Relaxed structures from a DFT study of interstitial Ru in Al2O3 (R-3c)

They can include metastable forms and reference structures, such as a clean host or a free molecule. Learned potentials proposed many of the starting structures, and made any amorphous part.

A periodic cell (Al76O114Ru, charge -2), relaxed in HSE06:
191
Lattice="4.7596 10.9917 -4.3321 7.1393 -9.6178 -4.3321 -11.8989 -1.374 -4.3321" pbc="T T T"
Al -0.004 -0.009 -11.053
Al -2.379 1.374 -10.551
Al 2.371 1.369 -10.593
Al -0.024 -2.74 -10.538
O 1.645 2.859 -9.752
O -3.109 -5.391 -9.745
O -0.917 -4.148 -9.74
O -3.11 -2.877 -9.726
O 1.646 -2.868 -9.732
O -0.736 -1.254 -9.712
O 4.022 -1.258 -9.75
O -3.297 0 -9.724
O 1.459 0.01 -9.739
O 6.188 -0.004 -9.737
O -0.73 1.267 -9.728
O 4.021 1.263 -9.748
O -3.104 2.883 -9.737
O -0.916 4.144 -9.749
O -3.104 5.388 -9.749
O 8.605 1.302 -9.482
Al -4.753 -5.489 -8.908
Al -0.004 -5.505 -8.905
Al 2.381 -1.369 -8.895
Al 7.15 -1.365 -8.902
Al -4.763 2.75 -8.928
Al 4.755 2.739 -8.909
Al -0.007 2.757 -8.916
Al -2.38 6.864 -8.905
Al -2.39 -1.399 -8.788
Al -4.782 -8.222 -8.434
Al -2.373 -4.126 -8.417
Al 2.371 -4.107 -8.414
Al -4.756 0.002 -8.432
Al -0.002 -0.007 -8.406
Al 4.762 -0.001 -8.422
Al 9.554 0 -8.448
Al -2.394 4.141 -8.431
Al 2.38 4.091 -8.424
Al -4.751 8.232 -8.395
O -4.051 1.547 -7.656
O -3.844 -9.623 -7.579
O -1.666 -8.357 -7.581
O -4.031 -6.754 -7.576
O 0.71 -6.749 -7.58
O -6.207 -5.486 -7.571
O -1.465 -5.512 -7.58
O 3.286 -5.461 -7.573
O -4.022 -4.235 -7.566
O 0.728 -4.247 -7.591
O 5.492 -4.156 -7.602
O -1.634 -2.681 -7.614
O -6.382 -2.639 -7.586
O 3.117 -2.628 -7.584
O 7.878 -2.643 -7.587
O -3.868 -1.366 -7.616
O 0.956 -1.383 -7.615
O 5.687 -1.364 -7.581
O -6.403 -0.104 -7.582
O 3.119 -0.109 -7.583
O 7.882 -0.149 -7.553
O 0.728 1.495 -7.6
O 5.502 1.484 -7.59
O 3.309 2.721 -7.593
O -6.225 2.751 -7.582
O -1.464 2.775 -7.624
O -4.048 4.043 -7.599
O 0.722 4.016 -7.597
O 5.481 4.003 -7.583
O 3.107 5.536 -7.566
O -6.408 5.565 -7.559
O -1.653 5.616 -7.586
O -3.835 6.865 -7.575
O 0.927 6.862 -7.59
O -1.682 8.125 -7.586
O -4.03 9.729 -7.575
O -6.416 -8.333 -7.53
O 10.439 -1.408 -7.516
O -1.639 -0.121 -7.547
O 10.246 1.497 -7.537
O 8.043 2.806 -7.503
O -6.364 8.104 -7.498
Al -2.401 1.392 -6.863
Al -0.01 -2.76 -6.8
Al -4.705 -2.708 -6.754
Al -7.133 -6.859 -6.73
Al -2.387 -6.873 -6.74
Al 2.371 -6.851 -6.735
Al 9.517 -2.76 -6.716
Al 4.758 -2.72 -6.739
Al -7.146 1.377 -6.738
Al 2.363 1.356 -6.74
Al 7.158 1.365 -6.741
Al -4.762 5.503 -6.724
Al -0.001 5.503 -6.741
Al 4.768 5.479 -6.739
Al -2.383 9.629 -6.736
Al -4.755 -5.483 -6.264
Al -0.005 -5.509 -6.262
Al 4.786 -5.481 -6.263
Al -7.121 -1.369 -6.269
Al 7.162 -1.369 -6.253
Al -9.546 2.73 -6.266
Al 4.764 2.733 -6.268
Al -4.784 2.771 -6.285
Al 0.006 2.759 -6.279
Al -2.378 6.89 -6.261
Al 7.139 6.855 -6.262
Al 2.385 -9.616 -6.227
Al 2.354 -1.371 -6.234
Al 2.411 6.804 -6.239
Al -2.283 -1.214 -5.856
O -3.333 0.312 -5.624
O -0.512 -1.572 -5.532
O -0.966 1.413 -5.518
O 1.674 2.66 -5.475
O -3.131 2.773 -5.476
O 1.662 8.337 -5.456
O 1.63 -8.118 -5.413
O -0.93 -6.886 -5.419
O 3.815 -6.835 -5.396
O -3.107 -5.615 -5.417
O 1.643 -5.613 -5.412
O 6.414 -5.563 -5.407
O -0.718 -4.057 -5.422
O -5.481 -4.005 -5.41
O 4.062 -4.007 -5.414
O -8.032 -2.759 -5.421
O 1.535 -2.812 -5.427
O -3.283 -2.728 -5.386
O 6.231 -2.732 -5.409
O -10.186 -1.528 -5.383
O -5.496 -1.482 -5.422
O 4.039 -1.486 -5.415
O -7.881 0.107 -5.423
O 1.657 0.122 -5.416
O 6.409 0.116 -5.432
O -10.447 1.368 -5.405
O -5.732 1.409 -5.428
O 3.862 1.362 -5.422
O -7.895 2.637 -5.412
O 6.399 2.633 -5.421
O -5.494 4.239 -5.415
O 4.036 4.21 -5.414
O -0.722 4.264 -5.441
O -3.308 5.535 -5.42
O 1.461 5.484 -5.41
O 6.22 5.481 -5.426
O 4.046 6.701 -5.386
O -0.719 6.775 -5.43
O 6.445 8.321 -5.377
O 6.354 -8.022 -5.316
O 3.944 9.48 -5.182
Al -2.358 -4.157 -4.576
Al 2.421 -4.146 -4.578
Al -9.53 0.004 -4.572
Al -4.819 0.033 -4.573
Al 4.786 -0.014 -4.576
Al 2.376 4.098 -4.57
Al -2.371 4.215 -4.573
Al 4.709 -8.207 -4.483
Al 4.806 8.14 -4.476
Al -0.118 0.112 -4.371
Al -2.462 1.538 -4.32
Al 0.067 -2.771 -4.157
Al 2.364 -6.866 -4.089
Al -4.806 -2.771 -4.112
Al 4.789 -2.747 -4.098
O -1.969 -0.715 -4.113
Al -7.166 1.388 -4.094
Al 2.448 1.359 -4.136
Al 0.013 5.495 -4.083
Al 4.743 5.457 -4.087
O -6.268 0.018 -3.254
O 3.352 -0.023 -3.255
O -4.123 1.3 -3.289
O 0.92 1.353 -3.305
O 3.143 2.869 -3.271
O -1.652 3.03 -3.3
O 0.923 4.112 -3.253
O 3.117 -5.386 -3.246
O 0.947 -4.148 -3.248
O -1.575 -3.037 -3.239
O 3.155 -2.887 -3.241
O 0.827 -1.361 -3.228
O -4.203 -1.309 -3.215
O 3.1 5.372 -3.245
Al -2.486 -1.615 -2.643
Ru -1.756 0.506 -2.514
Al -0.007 2.641 -2.461
Al 2.475 -1.413 -2.414
Al 0.119 -0.36 -1.827

A periodic cell (Al76O114Ru, charge -1, net moment 1 μB), relaxed in HSE06:
191
Lattice="4.7596 10.9917 -4.3321 7.1393 -9.6178 -4.3321 -11.8989 -1.374 -4.3321" pbc="T T T"
Al -0.009 -0.011 -11.077
Al -0.005 -2.759 -10.594
Al -2.384 1.384 -10.599
Al 2.374 1.359 -10.594
O -2.971 -2.947 -9.888
O -3.102 -5.424 -9.76
O -0.872 -4.166 -9.762
O 1.652 -2.857 -9.751
O -0.739 -1.276 -9.764
O 4.027 -1.258 -9.754
O -3.342 0.025 -9.828
O 1.453 -0.013 -9.752
O -0.725 1.267 -9.779
O -3.105 2.882 -9.766
O -3.097 5.399 -9.759
O 6.214 0.002 -9.728
O 4.012 1.256 -9.749
O 1.646 2.833 -9.742
O -0.92 4.117 -9.743
Al -4.747 -5.519 -8.912
Al 0.03 -5.513 -8.912
Al -2.426 -1.376 -8.912
Al 2.383 -1.379 -8.911
Al 7.129 -1.39 -8.871
Al -0.011 2.73 -8.901
Al 4.747 2.747 -8.921
Al -4.748 2.787 -8.896
Al -2.362 6.884 -8.913
Al -4.886 0.024 -8.679
Al -2.335 -4.162 -8.49
Al -4.759 -8.261 -8.418
Al 2.396 -4.12 -8.434
O -4.153 -1.827 -8.372
Al -0.002 -0.013 -8.445
Al 4.75 -0.004 -8.43
Al 9.528 -0.002 -8.421
Al -2.375 4.125 -8.417
Al 2.361 4.08 -8.42
Al -4.756 8.244 -8.426
O -1.622 -0.091 -7.66
O -3.836 -9.635 -7.587
O -6.413 -8.352 -7.585
O -1.664 -8.36 -7.581
O -4.034 -6.798 -7.57
O 0.727 -6.75 -7.57
O -6.21 -5.497 -7.588
O -1.446 -5.515 -7.581
O 3.306 -5.478 -7.567
O -3.974 -4.345 -7.601
O 0.753 -4.251 -7.583
O 5.492 -4.227 -7.569
O -6.501 -2.652 -7.588
O -1.615 -2.704 -7.581
O 3.113 -2.635 -7.587
O 7.862 -2.649 -7.596
O 0.929 -1.389 -7.587
O 5.674 -1.379 -7.601
O 10.468 -1.387 -7.617
O -6.513 -0.08 -7.647
O 3.101 -0.113 -7.583
O 7.871 -0.115 -7.582
O 0.727 1.476 -7.591
O 5.461 1.527 -7.646
O 10.246 1.49 -7.588
O -4.01 1.62 -7.61
O -1.453 2.746 -7.58
O 3.286 2.741 -7.583
O -6.224 2.767 -7.576
O 8.056 2.77 -7.612
O 0.723 3.997 -7.572
O 5.47 4.03 -7.588
O -4.029 4.071 -7.597
O -6.402 5.611 -7.586
O -1.642 5.608 -7.589
O 3.112 5.563 -7.558
O -3.832 6.881 -7.585
O -6.403 8.132 -7.585
O -1.639 8.111 -7.563
O -4.024 9.729 -7.587
O 0.922 6.837 -7.517
Al -4.789 -2.888 -6.973
Al 7.114 1.393 -6.86
Al 9.525 -2.768 -6.798
Al -7.138 -6.863 -6.737
Al -2.381 -6.884 -6.736
Al 2.375 -6.841 -6.713
Al 0.067 -2.787 -6.748
Al 4.774 -2.727 -6.749
Ru -4.135 -0.724 -6.695
Al -2.369 1.327 -6.737
Al -7.145 1.39 -6.737
Al 2.359 1.369 -6.739
Al -4.754 5.516 -6.743
Al -0.004 5.487 -6.721
Al 4.762 5.496 -6.723
Al -2.37 9.616 -6.742
Al -0.007 -5.511 -6.261
Al 4.763 -5.485 -6.255
Al 2.375 -1.373 -6.267
Al -9.523 2.733 -6.261
Al -0.017 2.744 -6.259
Al -4.732 2.761 -6.258
Al 4.728 2.761 -6.281
Al -2.368 6.879 -6.265
Al 7.145 6.877 -6.254
Al 2.381 -9.604 -6.196
Al -4.742 -5.528 -6.243
Al -7.133 -1.367 -6.244
Al 7.177 -1.313 -6.158
Al 2.365 6.873 -6.215
Al -2.271 -1.727 -6.133
O 6.205 0.217 -5.629
O -5.476 -4 -5.464
O 6.388 2.708 -5.472
O 4.035 -9.724 -5.389
O 1.647 -8.108 -5.386
O 6.408 -8.128 -5.411
O -0.928 -6.884 -5.42
O 3.841 -6.843 -5.402
O -3.103 -5.661 -5.393
O 1.648 -5.599 -5.411
O 6.412 -5.609 -5.412
O -0.704 -4.037 -5.392
O 4.039 -4.003 -5.411
O 1.475 -2.761 -5.421
O -8.076 -2.748 -5.419
O 6.233 -2.723 -5.394
O -10.253 -1.486 -5.413
O -0.674 -1.521 -5.384
O 4.009 -1.495 -5.428
O -7.884 0.127 -5.417
O 1.633 0.106 -5.42
O -10.448 1.364 -5.415
O -5.708 1.424 -5.377
O -0.917 1.375 -5.413
O 3.786 1.393 -5.435
O -7.88 2.638 -5.413
O 1.63 2.638 -5.413
O -3.098 2.701 -5.401
O -5.467 4.242 -5.415
O -0.728 4.237 -5.408
O 4.026 4.231 -5.413
O -3.294 5.52 -5.411
O 1.461 5.483 -5.394
O 6.218 5.51 -5.416
O -0.735 6.748 -5.403
O 4.032 6.745 -5.404
O 1.649 8.36 -5.391
O 6.408 8.356 -5.418
O 3.84 9.624 -5.406
O -3.202 -2.917 -5.207
O -5.64 -1.426 -5.183
O -3.129 0.274 -5.21
Al 4.757 -8.229 -4.574
Al 2.382 -4.123 -4.568
Al -9.522 -0.005 -4.575
Al -0.011 0.01 -4.561
Al 4.685 0.007 -4.594
Al -2.377 4.147 -4.573
Al 2.376 4.114 -4.571
Al 4.764 8.244 -4.574
Al -2.333 -4.237 -4.479
Al -4.808 0.071 -4.428
Al 2.365 -6.852 -4.088
Al 0.013 -2.76 -4.063
Al 4.733 -2.763 -4.104
Al -4.722 -2.748 -4.117
Al -7.162 1.389 -4.086
Al 2.359 1.384 -4.092
Al 0.001 5.495 -4.085
Al 4.763 5.498 -4.088
Al -2.395 1.419 -4.046
O 3.094 -2.864 -3.253
O 3.262 0.003 -3.259
O 3.112 5.372 -3.261
O 3.108 -5.376 -3.249
O 0.928 -4.128 -3.241
O -1.607 -2.885 -3.177
O 0.731 -1.263 -3.241
O -4.036 -1.249 -3.197
O -1.449 0.006 -3.225
O -6.24 0.063 -3.167
O -4.043 1.303 -3.155
O 0.72 1.266 -3.245
O -1.645 2.878 -3.231
O 3.09 2.867 -3.247
O 0.916 4.116 -3.244
Al -2.379 -1.378 -2.396
Al 2.378 -1.369 -2.405
Al 0.001 2.75 -2.398
Al -0.004 -0.001 -1.921

A periodic cell (Al76O114Ru, charge +3, net moment 1 μB), relaxed in HSE06:
191
Lattice="4.7596 10.9917 -4.3321 7.1393 -9.6178 -4.3321 -11.8989 -1.374 -4.3321" pbc="T T T"
Al 0.022 -0.017 -11.051
Al 0.003 -2.757 -10.582
Al 2.383 1.382 -10.585
Al -2.38 1.373 -10.392
O -3.106 -2.867 -9.752
O 4.027 -1.259 -9.754
O 1.462 0.003 -9.752
O 4.04 1.266 -9.759
O 1.655 2.865 -9.752
O -3.113 5.387 -9.751
O -3.107 -5.391 -9.745
O -0.924 -4.125 -9.741
O 1.65 -2.858 -9.748
O -0.719 -1.267 -9.748
O -3.311 -0.014 -9.717
O 6.201 -0.019 -9.742
O -0.713 1.262 -9.718
O -3.116 2.874 -9.717
O -0.923 4.133 -9.747
Al -4.75 -5.482 -8.898
Al -0.001 -5.487 -8.906
Al -2.37 -1.401 -8.91
Al 2.385 -1.374 -8.912
Al 7.127 -1.386 -8.895
Al 4.742 2.749 -8.898
Al -4.788 2.752 -8.909
Al 0.018 2.77 -8.909
Al -2.382 6.875 -8.911
Al -4.717 -8.201 -8.376
Al -2.378 -4.127 -8.418
Al 2.37 -4.104 -8.431
Al 9.538 -0.06 -8.38
Al -4.778 -0.022 -8.42
Al 0.028 -0.005 -8.42
Al 4.751 0.003 -8.422
Al -2.389 4.149 -8.419
Al 2.383 4.126 -8.417
Al -4.759 8.234 -8.423
O -3.856 -9.621 -7.592
O -1.66 -8.356 -7.585
O 0.704 -6.751 -7.585
O -4.018 -6.741 -7.575
O -6.212 -5.501 -7.594
O -1.459 -5.492 -7.575
O 3.328 -5.496 -7.579
O -4.03 -4.233 -7.582
O 0.734 -4.237 -7.573
O 5.492 -4.237 -7.583
O -6.412 -2.637 -7.588
O -1.647 -2.639 -7.579
O 3.114 -2.635 -7.585
O 7.872 -2.63 -7.584
O -3.836 -1.386 -7.582
O 0.929 -1.374 -7.578
O 5.69 -1.365 -7.585
O 10.451 -1.395 -7.574
O -6.414 -0.117 -7.577
O -1.644 -0.126 -7.612
O 3.11 -0.113 -7.588
O 7.876 -0.096 -7.592
O -4.047 1.486 -7.612
O 0.738 1.493 -7.583
O 5.49 1.491 -7.593
O -6.222 2.744 -7.578
O 3.301 2.748 -7.582
O -1.449 2.762 -7.612
O -4.041 4.015 -7.582
O 0.728 4.016 -7.578
O 5.467 4.012 -7.576
O -6.41 5.605 -7.582
O -1.654 5.614 -7.577
O 3.104 5.604 -7.575
O -3.836 6.872 -7.588
O 0.922 6.879 -7.572
O -6.417 8.13 -7.593
O -1.653 8.138 -7.584
O -4.042 9.732 -7.586
O -6.372 -8.349 -7.517
O 10.232 1.451 -7.518
O 8.035 2.78 -7.516
Al -2.38 1.374 -6.938
Al -2.372 -6.865 -6.729
Al -7.138 -6.84 -6.718
Al 2.286 -6.776 -6.737
Al -4.766 -2.756 -6.748
Al 9.52 -2.759 -6.729
Al 0.009 -2.746 -6.745
Al 4.759 -2.709 -6.745
Al -7.143 1.365 -6.744
Al 2.389 1.373 -6.747
Al 7.113 1.361 -6.719
Al -4.763 5.505 -6.747
Al -0.006 5.503 -6.744
Al 4.751 5.499 -6.73
Al -2.414 9.599 -6.745
Al -0.037 -5.475 -6.252
Al -7.148 -1.38 -6.268
Al -2.382 -1.404 -6.279
Al 2.388 -1.378 -6.268
Al 7.145 -1.382 -6.253
Al 4.75 2.749 -6.25
Al -9.485 2.766 -6.252
Al -4.782 2.764 -6.278
Al 0.026 2.76 -6.278
Al 2.38 6.83 -6.252
Al -2.381 6.88 -6.268
Al 7.13 6.867 -6.252
Al 2.258 -9.656 -6.249
Al -4.754 -5.488 -6.25
Al 4.786 -5.373 -6.248
O -3.147 0.105 -5.48
O -0.896 1.341 -5.481
O -3.092 2.67 -5.479
O 3.978 -9.697 -5.4
O 6.401 -8.221 -5.401
O 1.672 -8.111 -5.419
O -0.92 -6.866 -5.413
O 3.889 -6.816 -5.396
O -3.107 -5.607 -5.409
O 1.65 -5.601 -5.411
O 6.42 -5.643 -5.419
O -5.489 -4.011 -5.416
O -0.734 -4 -5.412
O 4.023 -3.982 -5.411
O -8.061 -2.752 -5.422
O 6.217 -2.758 -5.425
O -3.307 -2.743 -5.403
O 1.453 -2.742 -5.414
O -10.223 -1.493 -5.412
O -5.501 -1.503 -5.422
O -0.738 -1.474 -5.409
O 4.035 -1.482 -5.422
O -7.86 0.112 -5.412
O 1.672 0.109 -5.421
O 6.411 0.106 -5.419
O -10.447 1.364 -5.413
O -5.664 1.376 -5.406
O 3.839 1.374 -5.415
O -7.857 2.634 -5.411
O 1.649 2.63 -5.404
O 6.401 2.629 -5.415
O -5.482 4.235 -5.405
O -0.737 4.217 -5.405
O 4.029 4.234 -5.409
O -3.311 5.517 -5.423
O 1.45 5.487 -5.412
O 6.21 5.495 -5.419
O -0.733 6.751 -5.413
O 4.025 6.756 -5.412
O 1.647 8.358 -5.414
O 6.405 8.359 -5.424
O 3.811 9.618 -5.418
Al -2.387 -4.128 -4.573
Al 2.377 -4.103 -4.562
Al -9.503 -0.009 -4.564
Al -4.802 -0.043 -4.621
Al 0.057 -0.019 -4.615
Al 4.756 -0.004 -4.58
Al 2.388 4.119 -4.575
Al -2.399 4.181 -4.617
Al 4.769 8.226 -4.566
Al -2.374 1.368 -4.478
Al 4.753 -8.238 -4.187
Al -4.769 -2.762 -4.099
Al 0.003 -2.768 -4.103
Al 4.767 -2.742 -4.092
Al -7.156 1.382 -4.101
Al 2.397 1.372 -4.099
Al 0.012 5.507 -4.102
Al 4.754 5.495 -4.086
Al 2.323 -6.852 -4.05
O 3.117 -5.396 -3.256
O 0.926 -4.128 -3.251
O -1.643 -2.888 -3.254
O 3.114 -2.871 -3.253
O 0.73 -1.269 -3.254
O -1.509 -0.054 -3.269
O -6.212 0.009 -3.252
O 3.3 -0.004 -3.252
O -4.021 1.351 -3.264
O -1.598 2.826 -3.265
O 0.938 4.14 -3.255
O -4.041 -1.227 -3.246
O 0.707 1.24 -3.246
O 3.1 2.855 -3.238
O 3.112 5.381 -3.243
Al -2.406 -1.498 -2.417
Al 2.416 -1.396 -2.413
Al 0.121 2.785 -2.416
Ru -2.38 1.374 -2.166
Al 0.094 -0.094 -1.928

A periodic cell (Al76O114Ru, charge +4, net moment 2 μB), relaxed in HSE06:
191
Lattice="4.7596 10.9917 -4.3321 7.1393 -9.6178 -4.3321 -11.8989 -1.374 -4.3321" pbc="T T T"
Al 0.02 -0.004 -11.086
Al 0.019 -2.759 -10.607
Al -2.322 1.416 -10.639
Al 2.371 1.377 -10.581
O -3.228 -0.081 -9.906
O 1.657 -2.864 -9.754
O -0.691 -1.268 -9.759
O 4.032 -1.269 -9.752
O -3.11 -5.373 -9.743
O -0.929 -4.111 -9.742
O -3.132 -2.839 -9.734
O 1.461 0.001 -9.747
O 6.211 -0.011 -9.711
O -0.728 1.257 -9.738
O 4.022 1.254 -9.742
O -3.117 2.83 -9.726
O 1.649 2.863 -9.741
O -0.93 4.117 -9.743
O -3.112 5.375 -9.741
Al -4.767 -5.504 -8.905
Al -0.002 -5.478 -8.89
Al -2.275 -1.425 -8.947
Al 2.375 -1.382 -8.916
Al 7.154 -1.41 -8.936
Al 0.011 2.746 -8.906
Al 4.73 2.756 -8.927
Al -4.759 2.891 -8.918
Al -2.394 6.864 -8.892
Ru -4.778 0.013 -8.796
Al -4.751 -8.235 -8.42
Al -2.385 -4.149 -8.429
Al 2.384 -4.12 -8.419
Al 0.021 0.003 -8.433
Al 4.737 -0.031 -8.423
Al 9.567 -0.013 -8.434
Al -2.347 4.137 -8.428
Al 2.37 4.126 -8.421
Al -4.763 8.25 -8.421
O -3.839 -9.615 -7.582
O -1.673 -8.352 -7.572
O -6.41 -8.339 -7.581
O -4.036 -6.753 -7.575
O 0.746 -6.779 -7.595
O -6.216 -5.48 -7.567
O -1.454 -5.505 -7.585
O 3.307 -5.501 -7.591
O -4.03 -4.244 -7.585
O 0.726 -4.243 -7.584
O 5.49 -4.234 -7.583
O 7.884 -2.655 -7.585
O -6.422 -2.594 -7.582
O -1.684 -2.63 -7.58
O 3.1 -2.638 -7.59
O 0.91 -1.379 -7.585
O 5.685 -1.399 -7.589
O 10.455 -1.378 -7.577
O -3.957 -1.34 -7.555
O 7.888 -0.159 -7.634
O -1.69 -0.138 -7.588
O 3.104 -0.12 -7.574
O 0.714 1.479 -7.568
O 5.477 1.486 -7.604
O 10.265 1.497 -7.592
O -6.176 2.742 -7.57
O 3.289 2.738 -7.583
O -1.444 2.76 -7.584
O 8.071 2.769 -7.61
O -4.014 3.994 -7.57
O 0.73 4.004 -7.576
O 5.471 4.016 -7.582
O -6.398 5.603 -7.583
O -1.642 5.62 -7.586
O 3.11 5.605 -7.584
O 0.933 6.849 -7.579
O -3.826 6.877 -7.584
O -6.404 8.128 -7.591
O -1.64 8.16 -7.597
O -4.029 9.738 -7.591
O -6.36 -0.035 -7.529
O -3.992 1.398 -7.533
Al 7.168 1.344 -7.047
Al 4.744 -2.764 -6.752
Al 4.755 5.515 -6.75
Al -2.392 -6.865 -6.73
Al -7.146 -6.849 -6.744
Al 2.384 -6.841 -6.718
Al -4.795 -2.856 -6.737
Al 0.021 -2.767 -6.743
Al 9.542 -2.754 -6.746
Al -2.268 1.407 -6.738
Al 2.364 1.356 -6.745
Al -7.226 1.462 -6.731
Al -4.753 5.532 -6.737
Al 0.005 5.484 -6.731
Al -2.406 9.607 -6.718
Al -4.769 0.014 -6.486
Al -4.76 -5.525 -6.252
Al -0.01 -5.495 -6.252
Al 7.148 -1.459 -6.316
Al 2.359 -1.386 -6.274
Al 0.028 2.763 -6.251
Al 4.687 2.777 -6.311
Al -2.374 6.862 -6.252
Al 2.386 6.857 -6.255
Al 7.141 6.893 -6.274
Al 4.766 -5.489 -6.25
Al -7.238 -1.398 -6.229
Al -2.307 -1.437 -6.23
Al -9.548 2.764 -6.25
Al -4.736 2.848 -6.219
Al 2.38 -9.618 -6.073
O 6.31 0.061 -5.542
O 6.41 2.764 -5.495
O 4.044 -9.732 -5.379
O 1.646 -8.12 -5.378
O 6.418 -8.125 -5.424
O -0.931 -6.867 -5.422
O 3.835 -6.857 -5.413
O -3.117 -5.604 -5.414
O 1.644 -5.604 -5.418
O 6.413 -5.607 -5.409
O -5.499 -3.977 -5.413
O -0.741 -4.001 -5.431
O 4.028 -4.014 -5.415
O -8.067 -2.757 -5.408
O 1.448 -2.75 -5.423
O -3.338 -2.736 -5.424
O 6.21 -2.749 -5.407
O -10.237 -1.479 -5.427
O -0.717 -1.483 -5.412
O 4.003 -1.517 -5.424
O -5.492 -1.327 -5.447
O -3.246 0.033 -5.448
O -7.848 0.14 -5.413
O 1.662 0.113 -5.411
O -5.55 1.304 -5.437
O -0.945 1.35 -5.415
O -10.436 1.381 -5.412
O 3.87 1.381 -5.397
O -7.84 2.631 -5.41
O -3.097 2.605 -5.414
O 1.662 2.63 -5.412
O -5.495 4.247 -5.404
O -0.726 4.224 -5.413
O 4.035 4.238 -5.405
O -3.302 5.485 -5.426
O 1.458 5.49 -5.412
O 6.206 5.536 -5.42
O -0.724 6.747 -5.426
O 4.031 6.761 -5.416
O 1.669 8.345 -5.423
O 6.415 8.364 -5.423
O 3.846 9.619 -5.423
Al 4.783 -8.221 -4.596
Al -2.372 -4.136 -4.569
Al 2.373 -4.113 -4.583
Al 4.656 -0.071 -4.602
Al -9.538 0.002 -4.564
Al 0.014 -0.007 -4.561
Al -2.37 4.138 -4.564
Al 2.376 4.131 -4.573
Al 4.774 8.243 -4.584
Al -4.759 -0.001 -4.189
Al 2.367 -6.833 -4.091
Al 0 -2.753 -4.091
Al 4.749 -2.77 -4.1
Al 2.356 1.391 -4.096
Al 0.002 5.48 -4.09
Al 4.745 5.515 -4.097
Al -4.737 -2.801 -4.04
Al -7.197 1.381 -4.036
Al -2.345 1.422 -4.038
O 0.924 -4.115 -3.258
O -1.657 -2.862 -3.267
O 3.108 -2.848 -3.252
O 0.718 -1.256 -3.254
O -1.487 -0.005 -3.267
O 0.716 1.263 -3.255
O 3.094 2.865 -3.251
O 3.104 -5.375 -3.241
O -4.047 -1.3 -3.177
O -6.239 0.033 -3.174
O 3.31 0.02 -3.245
O -3.991 1.265 -3.175
O -1.638 2.878 -3.242
O 0.928 4.122 -3.244
O 3.121 5.374 -3.235
Al -2.356 -1.394 -2.392
Al 2.349 -1.384 -2.409
Al 0.008 2.756 -2.397
Al 0.006 0.009 -1.921
